Relaxed structures from a DFT study of these cases:
- the reaction O-H* + RuCp2 → O-Ru(C5H5)* + CpH (RuCp2 = bis(cyclopentadienyl)ruthenium) on wurtzite CoO(0001) with 5.7 bridging OH per nm² (a model of cobalt's native oxide)
- the reaction RuCp2 → Ru(C5H5)* + C5H5* (RuCp2 = bis(cyclopentadienyl)ruthenium) on wurtzite CoO(0001) with 5.7 bridging OH per nm² (a model of cobalt's native oxide)
- bis(cyclopentadienyl)ruthenium adsorbed on wurtzite CoO(0001) with 5.7 bridging OH per nm² (a model of cobalt's native oxide)
- the reaction RuCp2 → C10H9Ru* + H* (by C-H scission, and then H2O leaves to the gas, taking the surface's OH with it; RuCp2 = bis(cyclopentadienyl)ruthenium) on wurtzite CoO(0001) with 5.7 bridging OH per nm² (a model of cobalt's native oxide)

They can include metastable forms and reference structures, such as a clean host or a free molecule. Learned potentials proposed many of the starting structures, and made any amorphous part.

A slab (C10Co48H26O56Ru), relaxed in r2SCAN+rVV10 with the first 40 atoms held:
141
Lattice="12.7368 0 0 -6.3684 11.0304 0 0 0 30" pbc="T T F"
H 1.754 0.906 6.001
H 8.122 0.905 6.001
H 0.161 3.662 6
H 6.529 3.664 6.001
H -1.429 6.42 6.001
H 4.937 6.42 6.001
H -3.023 9.176 6.001
H 3.343 9.178 6.001
O 1.616 0.842 6.953
O 7.983 0.842 6.953
O 4.662 0.851 7.036
O 11.029 0.853 7.035
O 0.023 3.598 6.952
O 3.07 3.609 7.035
O 6.391 3.6 6.953
O 9.437 3.61 7.036
O -1.568 6.356 6.953
O 1.477 6.366 7.036
O 4.799 6.357 6.953
O 7.845 6.368 7.035
O -3.161 9.113 6.953
O -0.115 9.124 7.035
O 3.206 9.114 6.953
O 6.253 9.126 7.036
Co -0.131 1.685 7.573
Co 6.238 1.686 7.574
Co -1.722 4.443 7.574
Co 4.645 4.444 7.574
Co -3.314 7.199 7.574
Co 3.053 7.201 7.574
Co -4.906 9.958 7.574
Co 1.46 9.959 7.574
Co 3.228 1.888 7.74
Co 9.595 1.89 7.74
Co 1.635 4.645 7.739
Co 8.002 4.647 7.74
Co 0.044 7.403 7.741
Co 6.411 7.405 7.74
Co -1.55 10.16 7.74
Co 4.818 10.162 7.739
O 6.343 1.784 9.529
O -0.061 1.906 9.499
O 4.745 4.527 9.524
O -1.672 4.651 9.514
O 3.148 7.316 9.514
O -3.257 7.42 9.498
O 1.553 10.118 9.539
O -4.876 10.161 9.518
O 3.22 1.794 9.696
O 9.527 1.9 9.713
O 1.643 4.549 9.706
O 7.93 4.661 9.697
O 0.054 7.338 9.701
O 6.334 7.411 9.687
O -1.529 10.066 9.692
O 4.773 10.15 9.69
Co 4.747 6.38 10.123
Co -1.663 6.504 10.123
Co 3.146 9.169 10.118
Co -3.256 9.266 10.12
Co 1.512 0.977 10.168
Co 6.343 3.618 10.172
Co -0.076 3.737 10.157
Co 7.922 0.91 10.252
Co 11.15 0.982 10.315
Co 7.943 6.529 10.344
Co 4.805 0.874 10.382
Co 3.223 3.618 10.409
Co 9.528 3.761 10.37
Co 1.627 6.393 10.367
Co 0.046 9.17 10.412
Co 6.354 9.24 10.403
O 4.786 6.209 12.032
O -1.744 6.61 12.034
O 3.222 9.019 12.037
O -3.315 9.36 12.026
O 1.417 1.06 12.079
O 6.452 3.468 12.096
O -0.2 3.778 12.075
O 8.009 0.856 12.21
O 4.84 0.775 12.344
O 11.159 0.977 12.281
O 7.912 6.632 12.305
O 3.275 3.513 12.407
O 9.473 3.856 12.37
O 1.657 6.284 12.361
O 0.137 9.096 12.417
O 6.308 9.212 12.392
Co 9.519 1.928 12.805
Co 1.545 4.376 12.84
Co 4.924 4.45 12.815
Co 7.793 4.736 12.763
Co -1.632 4.839 12.83
Co 3.306 7.214 12.752
Co -3.229 7.592 12.813
Co 1.783 10.046 12.844
Co 4.665 10.137 12.85
Co -4.846 10.267 12.796
Co -0.046 2.01 12.932
Co -0.037 7.188 12.879
Co -1.614 9.94 12.94
Co 3.155 1.591 12.954
Co 6.432 1.73 13.004
Co 6.158 7.314 13.037
O 6.303 5.395 14.058
O 2.491 0.195 14.203
O -0.659 5.867 14.238
O -2.253 8.564 14.236
O 0.937 3.145 14.273
O 4.49 7.804 14.278
O 3.219 10.271 14.357
H 3.429 9.357 14.64
O 9.876 1.966 14.724
H -0.058 5.357 14.793
H -1.689 8.049 14.824
H -3.276 10.759 14.796
H 1.568 2.748 14.882
C 6.58 2.32 15.042
H 7.416 3.009 15.001
H 6.397 5.201 14.994
H 4.528 7.182 15.012
H 10.09 2.823 15.105
H 7.66 0.373 15.193
C 6.719 0.906 15.228
C 5.236 2.658 15.404
H 4.814 3.654 15.448
Ru 10.885 0.394 15.569
H 0.985 0.815 15.627
C 5.485 0.406 15.688
H 6.493 9.324 15.714
C 4.588 1.487 15.81
H -1.09 10.405 15.94
C 0.155 0.482 16.231
H 3.57 1.429 16.168
C 6.071 10.145 16.276
C -0.66 1.264 17.101
C 4.951 10.086 17.148
H -0.564 2.323 17.287
H 4.36 9.212 17.378
C 11.078 0.389 17.645
H 10.274 0.675 18.307

A slab (C5Co48H20O56Ru), relaxed in r2SCAN+rVV10 with the first 40 atoms held:
130
Lattice="12.7368 0 0 -6.3684 11.0304 0 0 0 30" pbc="T T F"
H 1.754 0.906 6.001
H 8.122 0.905 6.001
H 0.161 3.662 6
H 6.529 3.664 6.001
H -1.429 6.42 6.001
H 4.937 6.42 6.001
H -3.023 9.176 6.001
H 3.343 9.178 6.001
O 1.616 0.842 6.953
O 7.983 0.842 6.953
O 4.662 0.851 7.036
O 11.029 0.853 7.035
O 0.023 3.598 6.952
O 3.07 3.609 7.035
O 6.391 3.6 6.953
O 9.437 3.61 7.036
O -1.568 6.356 6.953
O 1.477 6.366 7.036
O 4.799 6.357 6.953
O 7.845 6.368 7.035
O -3.161 9.113 6.953
O -0.115 9.124 7.035
O 3.206 9.114 6.953
O 6.253 9.126 7.036
Co -0.131 1.685 7.573
Co 6.238 1.686 7.574
Co -1.722 4.443 7.574
Co 4.645 4.444 7.574
Co -3.314 7.199 7.574
Co 3.053 7.201 7.574
Co -4.906 9.958 7.574
Co 1.46 9.959 7.574
Co 3.228 1.888 7.74
Co 9.595 1.89 7.74
Co 1.635 4.645 7.739
Co 8.002 4.647 7.74
Co 0.044 7.403 7.741
Co 6.411 7.405 7.74
Co -1.55 10.16 7.74
Co 4.818 10.162 7.739
O 6.336 1.771 9.52
O -0.086 1.897 9.517
O -1.658 4.648 9.524
O 4.8 4.562 9.495
O 3.155 7.287 9.518
O -3.253 7.41 9.516
O 1.569 10.05 9.516
O -4.86 10.151 9.505
O 3.258 1.805 9.689
O 9.541 1.914 9.706
O 1.624 4.556 9.698
O 7.969 4.678 9.704
O 0.06 7.312 9.71
O 6.376 7.433 9.699
O -1.533 10.082 9.71
O 4.751 10.193 9.702
Co 7.946 0.867 10.132
Co 1.535 0.981 10.077
Co 6.38 3.621 10.127
Co 4.776 6.401 10.123
Co 3.167 9.134 10.142
Co -3.252 9.258 10.138
Co -0.074 3.731 10.189
Co -1.659 6.495 10.153
Co 3.253 3.663 10.32
Co 4.816 0.884 10.429
Co 11.127 1.007 10.404
Co 9.548 3.761 10.399
Co 1.642 6.383 10.411
Co 7.956 6.523 10.399
Co 0.048 9.151 10.396
Co 6.339 9.279 10.377
O 8.026 0.664 12.038
O 1.504 1.006 11.98
O 6.487 3.42 12.028
O 4.877 6.208 12.023
O 3.24 8.922 12.047
O -0.15 3.791 12.124
O -1.755 6.593 12.076
O -3.344 9.365 12.054
O 3.377 3.633 12.267
O 4.833 0.813 12.438
O 11.104 1.071 12.408
O 9.515 3.819 12.402
O 1.706 6.269 12.413
O 7.911 6.59 12.4
O 0.1 9.057 12.4
O 6.262 9.325 12.371
Co 6.544 1.67 12.843
Co 0.055 1.987 12.836
Co 5.02 4.461 12.815
Co -4.863 10.312 12.803
Co 3.115 1.775 12.902
Co 9.37 1.898 12.866
Co 1.62 4.339 12.88
Co 7.803 4.667 12.863
Co -1.612 4.815 12.873
Co -0.008 7.152 12.875
Co 3.382 7.17 12.85
Co 6.188 7.424 12.878
Co -3.219 7.598 12.856
Co -1.621 9.941 12.876
Co 1.773 9.947 12.852
Co 4.565 10.182 12.867
O 1.423 2.764 14.029
O 7.936 1.976 14.256
O 6.377 4.736 14.254
O -0.642 5.877 14.263
O 4.758 7.466 14.272
O -2.29 8.68 14.271
O 3.148 10.261 14.259
O 2.333 0.154 14.406
H 7.818 2.751 14.818
H 6.242 5.501 14.826
H -3.448 10.535 14.82
H 3.007 11.026 14.829
H -0.044 5.448 14.884
H -1.707 8.205 14.872
H 4.616 8.223 14.852
H 5.372 2.457 15.383
Ru 2.541 1.98 15.49
H 3.734 4.578 15.684
C 4.514 2.496 16.039
C 3.643 3.634 16.205
C 4.084 1.461 16.931
H 4.535 0.486 17.034
C 2.644 3.277 17.153
H 1.836 3.904 17.499
C 2.917 1.923 17.592
H 2.326 1.356 18.295

A slab (C5Co48H20O56Ru), relaxed in r2SCAN+rVV10 with the first 40 atoms held:
130
Lattice="12.7368 0 0 -6.3684 11.0304 0 0 0 30" pbc="T T F"
H 1.754 0.906 6.001
H 8.122 0.905 6.001
H 0.161 3.662 6
H 6.529 3.664 6.001
H -1.429 6.42 6.001
H 4.937 6.42 6.001
H -3.023 9.176 6.001
H 3.343 9.178 6.001
O 1.616 0.842 6.953
O 7.983 0.842 6.953
O 4.662 0.851 7.036
O 11.029 0.853 7.035
O 0.023 3.598 6.952
O 3.07 3.609 7.035
O 6.391 3.6 6.953
O 9.437 3.61 7.036
O -1.568 6.356 6.953
O 1.477 6.366 7.036
O 4.799 6.357 6.953
O 7.845 6.368 7.035
O -3.161 9.113 6.953
O -0.115 9.124 7.035
O 3.206 9.114 6.953
O 6.253 9.126 7.036
Co -0.131 1.685 7.573
Co 6.238 1.686 7.574
Co -1.722 4.443 7.574
Co 4.645 4.444 7.574
Co -3.314 7.199 7.574
Co 3.053 7.201 7.574
Co -4.906 9.958 7.574
Co 1.46 9.959 7.574
Co 3.228 1.888 7.74
Co 9.595 1.89 7.74
Co 1.635 4.645 7.739
Co 8.002 4.647 7.74
Co 0.044 7.403 7.741
Co 6.411 7.405 7.74
Co -1.55 10.16 7.74
Co 4.818 10.162 7.739
O 6.357 1.771 9.516
O -0.06 1.873 9.522
O -1.656 4.646 9.519
O 4.793 4.552 9.498
O 3.149 7.284 9.515
O -3.265 7.432 9.524
O 1.553 10.043 9.514
O -4.866 10.172 9.515
O 3.273 1.807 9.693
O 9.552 1.917 9.701
O 1.623 4.551 9.695
O 7.965 4.676 9.703
O 0.052 7.307 9.706
O 6.367 7.425 9.693
O -1.563 10.057 9.714
O 4.73 10.19 9.692
Co 7.966 0.86 10.122
Co 1.551 0.986 10.148
Co 6.378 3.621 10.13
Co 4.767 6.395 10.117
Co -1.672 6.496 10.14
Co 3.154 9.129 10.142
Co -0.073 3.713 10.178
Co -3.285 9.267 10.195
Co 3.246 3.665 10.331
Co 6.323 9.279 10.35
Co 4.836 0.867 10.391
Co 11.138 1.004 10.401
Co 9.549 3.762 10.395
Co 1.634 6.378 10.405
Co 7.95 6.523 10.394
Co 0.034 9.143 10.395
O 8.072 0.647 12.024
O 6.464 3.415 12.035
O 4.86 6.198 12.016
O 3.222 8.909 12.043
O 1.623 1.09 12.055
O -0.168 3.751 12.099
O -1.776 6.583 12.06
O -3.415 9.409 12.134
O 3.335 3.646 12.295
O 6.233 9.304 12.33
O 4.921 0.763 12.401
O 11.105 1.048 12.385
O 9.498 3.819 12.394
O 1.691 6.266 12.401
O 7.895 6.582 12.394
O 0.089 9.051 12.396
Co 6.611 1.663 12.821
Co 3.283 1.766 12.796
Co 4.999 4.461 12.821
Co -1.613 4.799 12.848
Co 3.366 7.16 12.846
Co -4.932 10.355 12.845
Co 9.403 1.896 12.853
Co 1.574 4.348 12.902
Co 7.787 4.662 12.865
Co -0.025 7.142 12.861
Co 6.171 7.419 12.86
Co -3.239 7.589 12.852
Co -1.64 9.905 12.904
Co 1.766 9.934 12.854
Co 4.555 10.166 12.862
Co 0.028 1.988 12.958
O 1.223 2.955 14.201
O -0.643 5.851 14.242
O -2.231 8.577 14.249
O 7.972 1.954 14.251
O 6.355 4.742 14.258
O 4.745 7.468 14.262
O 3.145 10.24 14.268
O 0.725 0.349 14.398
H 7.836 2.712 14.832
H -0.042 5.396 14.843
H 6.218 5.521 14.809
H -1.623 8.055 14.786
H 4.582 8.228 14.832
H 2.996 11.019 14.817
H 5.079 0.824 14.873
H -6.1 10.907 15.101
Ru 2.279 1.652 15.192
C 4.346 1.15 15.598
H 4.602 3.388 15.565
C 4.087 2.521 15.957
H -2.863 10.242 16.308
C 3.536 0.287 16.387
C 3.068 2.499 16.949
C 2.724 1.116 17.207
H 2.624 3.361 17.424
H 1.964 0.776 17.896

A slab (C10Co48H26O56Ru), relaxed in r2SCAN+rVV10 with the first 40 atoms held:
141
Lattice="12.7368 0 0 -6.3684 11.0304 0 0 0 30" pbc="T T F"
H 1.754 0.906 6
H 8.122 0.905 6.001
H 0.161 3.662 6
H 6.529 3.664 6.001
H -1.429 6.42 6.001
H 4.937 6.42 6
H -3.023 9.176 6.001
H 3.343 9.177 6.001
O 1.616 0.841 6.953
O 7.983 0.842 6.953
O 4.662 0.851 7.036
O 11.029 0.853 7.035
O 0.023 3.599 6.952
O 3.07 3.609 7.035
O 6.391 3.6 6.953
O 9.437 3.61 7.036
O -1.568 6.356 6.953
O 1.477 6.366 7.035
O 4.799 6.357 6.953
O 7.845 6.368 7.035
O -3.161 9.113 6.953
O -0.115 9.124 7.035
O 3.206 9.114 6.953
O 6.253 9.125 7.036
Co -0.131 1.685 7.573
Co 6.237 1.686 7.574
Co -1.722 4.443 7.574
Co 4.645 4.444 7.575
Co -3.314 7.199 7.574
Co 3.053 7.201 7.575
Co -4.906 9.958 7.574
Co 1.461 9.959 7.574
Co 3.227 1.888 7.74
Co 9.595 1.89 7.74
Co 1.635 4.645 7.739
Co 8.002 4.647 7.74
Co 0.044 7.403 7.741
Co 6.411 7.405 7.74
Co -1.549 10.16 7.74
Co 4.818 10.162 7.739
O 6.343 1.767 9.507
O -0.087 1.93 9.52
O 4.735 4.533 9.514
O -1.662 4.644 9.526
O 3.186 7.299 9.502
O -3.224 7.388 9.532
O 1.576 10.033 9.509
O -4.841 10.172 9.513
O 3.239 1.799 9.703
O 9.529 1.9 9.69
O 1.629 4.536 9.703
O 7.933 4.68 9.692
O 0.03 7.293 9.712
O 6.377 7.439 9.7
O -1.539 10.062 9.702
O 4.783 10.196 9.697
Co 7.943 0.852 10.118
Co 1.509 0.995 10.125
Co 6.346 3.62 10.101
Co 4.786 6.382 10.12
Co 3.192 9.144 10.117
Co -3.253 9.24 10.147
Co -0.085 3.755 10.239
Co -1.66 6.458 10.244
Co 4.821 0.871 10.383
Co 11.128 1.014 10.374
Co 3.213 3.635 10.407
Co 9.527 3.758 10.355
Co 1.654 6.386 10.351
Co 7.96 6.525 10.392
Co 0.051 9.138 10.374
Co 6.367 9.286 10.39
O 8.009 0.631 12.016
O 1.413 1.114 12.041
O 6.436 3.385 11.998
O 4.908 6.182 12.02
O 3.292 8.961 12.017
O -3.351 9.339 12.068
O -0.124 3.947 12.165
O -1.724 6.497 12.194
O 9.466 3.791 12.319
O 1.785 6.329 12.316
O 4.885 0.772 12.379
O 11.07 1.081 12.371
O 3.303 3.534 12.403
O 7.934 6.583 12.39
O 0.12 9.057 12.374
O 6.321 9.359 12.386
Co 3.168 1.649 12.842
Co 6.555 1.656 12.847
Co 9.329 1.886 12.816
Co -0.075 2.12 12.798
Co 4.987 4.418 12.798
Co 7.767 4.64 12.784
Co 0.045 7.149 12.792
Co 3.435 7.211 12.805
Co 6.228 7.435 12.85
Co 1.801 9.929 12.84
Co -4.813 10.368 12.833
Co -3.187 7.57 12.885
Co -1.6 9.911 12.856
Co 4.603 10.199 12.862
Co 1.623 4.48 13.006
Co -1.678 4.739 13.099
O 2.504 0.397 14.249
O 7.936 1.926 14.243
O 6.374 4.705 14.214
O 4.804 7.527 14.228
O 0.938 2.921 14.315
O -0.169 5.884 14.312
O -2.249 8.678 14.267
O 3.174 10.241 14.256
H 1.524 2.258 14.71
H 10.496 2.761 14.738
H 9.007 5.012 14.706
H 7.834 2.683 14.831
H 6.267 5.467 14.795
H 4.677 8.298 14.795
H -3.272 10.928 14.822
H 3.014 11.005 14.822
H 3.918 5.025 14.882
H -0.867 6.135 14.948
H -1.676 8.295 14.939
C -2.005 3.696 15.234
C 9.929 4.852 15.258
Ru 1.056 4.694 15.628
H 2.489 7.195 15.597
C 3.185 5.071 15.676
C 2.464 6.233 16.09
C -1.04 3.81 16.296
C -2.355 5.7 16.308
H 3.229 2.993 16.532
C 2.854 4.006 16.582
H -2.789 6.653 16.579
H -0.565 2.946 16.741
C -1.321 5.036 16.973
C 1.704 5.909 17.254
C 1.947 4.515 17.55
H 1.099 6.596 17.824
H -0.85 5.37 17.884
H 1.512 3.951 18.362

A slab (C10Co48H24O55Ru), relaxed in r2SCAN+rVV10 with the first 40 atoms held:
138
Lattice="12.7368 0 0 -6.3684 11.0304 0 0 0 30" pbc="T T F"
H 1.754 0.906 6.001
H 8.122 0.905 6.001
H 0.161 3.662 6
H 6.529 3.664 6.001
H -1.429 6.42 6.001
H 4.937 6.42 6.001
H -3.023 9.176 6.001
H 3.343 9.178 6.001
O 1.616 0.842 6.953
O 7.983 0.842 6.953
O 4.662 0.851 7.036
O 11.029 0.853 7.035
O 0.023 3.598 6.952
O 3.07 3.609 7.035
O 6.391 3.6 6.953
O 9.437 3.61 7.036
O -1.568 6.356 6.953
O 1.477 6.366 7.036
O 4.799 6.357 6.953
O 7.845 6.368 7.035
O -3.161 9.113 6.953
O -0.115 9.124 7.035
O 3.206 9.114 6.953
O 6.253 9.126 7.036
Co -0.131 1.685 7.573
Co 6.238 1.686 7.574
Co -1.722 4.443 7.574
Co 4.645 4.444 7.574
Co -3.314 7.199 7.574
Co 3.053 7.201 7.574
Co -4.906 9.958 7.574
Co 1.46 9.959 7.574
Co 3.228 1.888 7.74
Co 9.595 1.89 7.74
Co 1.635 4.645 7.739
Co 8.002 4.647 7.74
Co 0.044 7.403 7.741
Co 6.411 7.405 7.74
Co -1.55 10.16 7.74
Co 4.818 10.162 7.739
O 6.334 1.772 9.501
O -0.073 1.911 9.509
O 4.753 4.557 9.518
O -1.665 4.661 9.51
O 3.187 7.294 9.522
O -3.272 7.41 9.517
O 1.583 10.044 9.508
O -4.887 10.158 9.521
O 3.235 1.79 9.704
O 9.551 1.929 9.694
O 1.663 4.563 9.704
O 7.961 4.693 9.698
O 0.08 7.298 9.703
O 6.353 7.436 9.712
O -1.54 10.059 9.701
O 4.778 10.188 9.708
Co 7.956 0.875 10.082
Co 1.511 0.975 10.139
Co 6.367 3.63 10.075
Co -0.063 3.756 10.134
Co -1.658 6.51 10.124
Co 3.187 9.141 10.144
Co -3.274 9.261 10.13
Co 4.779 6.391 10.182
Co 4.822 0.868 10.386
Co 11.137 1.013 10.378
Co 3.24 3.63 10.386
Co 9.544 3.774 10.385
Co 1.67 6.395 10.414
Co 7.934 6.536 10.417
Co 0.057 9.142 10.372
Co 6.34 9.267 10.454
O 8.025 0.688 11.974
O 6.475 3.392 11.961
O -0.125 3.891 12.05
O -1.731 6.615 12.04
O -3.368 9.373 12.047
O 1.413 1.073 12.058
O 4.91 6.155 12.097
O 3.266 8.966 12.054
O 4.888 0.77 12.382
O 11.103 1.118 12.367
O 3.319 3.52 12.385
O 9.515 3.828 12.379
O 1.797 6.33 12.418
O 7.89 6.578 12.416
O 0.115 9.04 12.364
O 6.271 9.311 12.453
Co 6.562 1.663 12.823
Co 9.359 1.9 12.847
Co -0.027 2.109 12.836
Co 5.015 4.361 12.819
Co 7.783 4.641 12.811
Co -1.62 4.841 12.838
Co -3.225 7.586 12.802
Co -1.609 9.901 12.849
Co 1.749 9.983 12.805
Co 3.157 1.619 12.862
Co 1.617 4.429 12.879
Co 0.03 7.143 12.853
Co 3.503 7.243 12.859
Co 4.572 10.238 12.855
Co -4.853 10.323 12.862
Co 6.166 7.362 13.089
O 2.525 0.339 14.247
O 7.927 1.981 14.24
O 0.969 3.129 14.236
O 6.409 4.502 14.238
O -0.634 5.879 14.232
O -2.233 8.612 14.214
O 3.063 10.489 14.16
C 4.751 7.596 14.609
H 9.214 0.225 14.705
H 7.725 2.793 14.724
H 1.547 2.62 14.815
H -0.061 5.389 14.832
H -1.639 8.102 14.777
H -3.225 10.889 14.807
H 6.325 5.202 14.908
H 8.668 6.245 14.937
H 4.087 5.515 15.218
H 5.268 9.715 15.195
C 4.288 6.54 15.507
C 4.893 8.745 15.486
C 8.281 6.563 15.894
H -4.037 8.754 15.87
Ru 6.213 7.231 16.292
C -4.439 7.901 16.393
H 7.563 4.647 16.808
C 4.103 7.05 16.823
C 4.476 8.425 16.807
C 7.7 5.715 16.884
H 3.751 6.494 17.679
C 7.728 7.879 17.7
H 4.47 9.095 17.654
C 7.354 6.531 18.002
H 7.592 8.733 18.346
H 6.897 6.189 18.918
